Relaxed crystal structures

CsMn2F6 (Pmmm), relaxed in r2SCAN+U:
{"group": "Pmmm", "cell": {"a": 5.766, "b": 5.774, "c": 4.24}, "sites": [["Cs", "1d", 0.5, 0, 0.5], ["Mn", "1a", 0, 0, 0], ["Mn", "1f", 0.5, 0.5, 0], ["F", "1c", 0, 0, 0.5], ["F", "1h", 0.5, 0.5, 0.5], ["F", "4y", 0.2342, 0.2349, 0]]}

Mn2F5 (C2/m), relaxed in PBE+U:
{"group": "C2/m", "cell": {"a": 8.517, "b": 7.913, "c": 6.852, "beta": 107.47}, "sites": [["Mn", "4i", 0.3228, 0, 0.3026], ["Mn", "4i", 0.8293, 0, 0.3009], ["F", "4i", 0.2675, 0, 0.0151], ["F", "8j", 0.3264, 0.2358, 0.301], ["F", "4i", 0.0877, 0, 0.3621], ["F", "4i", 0.6049, 0, 0.3944]]}

MnF3 (Pm-3m), relaxed in r2SCAN+U:
{"group": "Pm-3m", "cell": {"a": 3.837}, "sites": [["Mn", "1a", 0, 0, 0], ["F", "3d", 0.5, 0, 0]]}
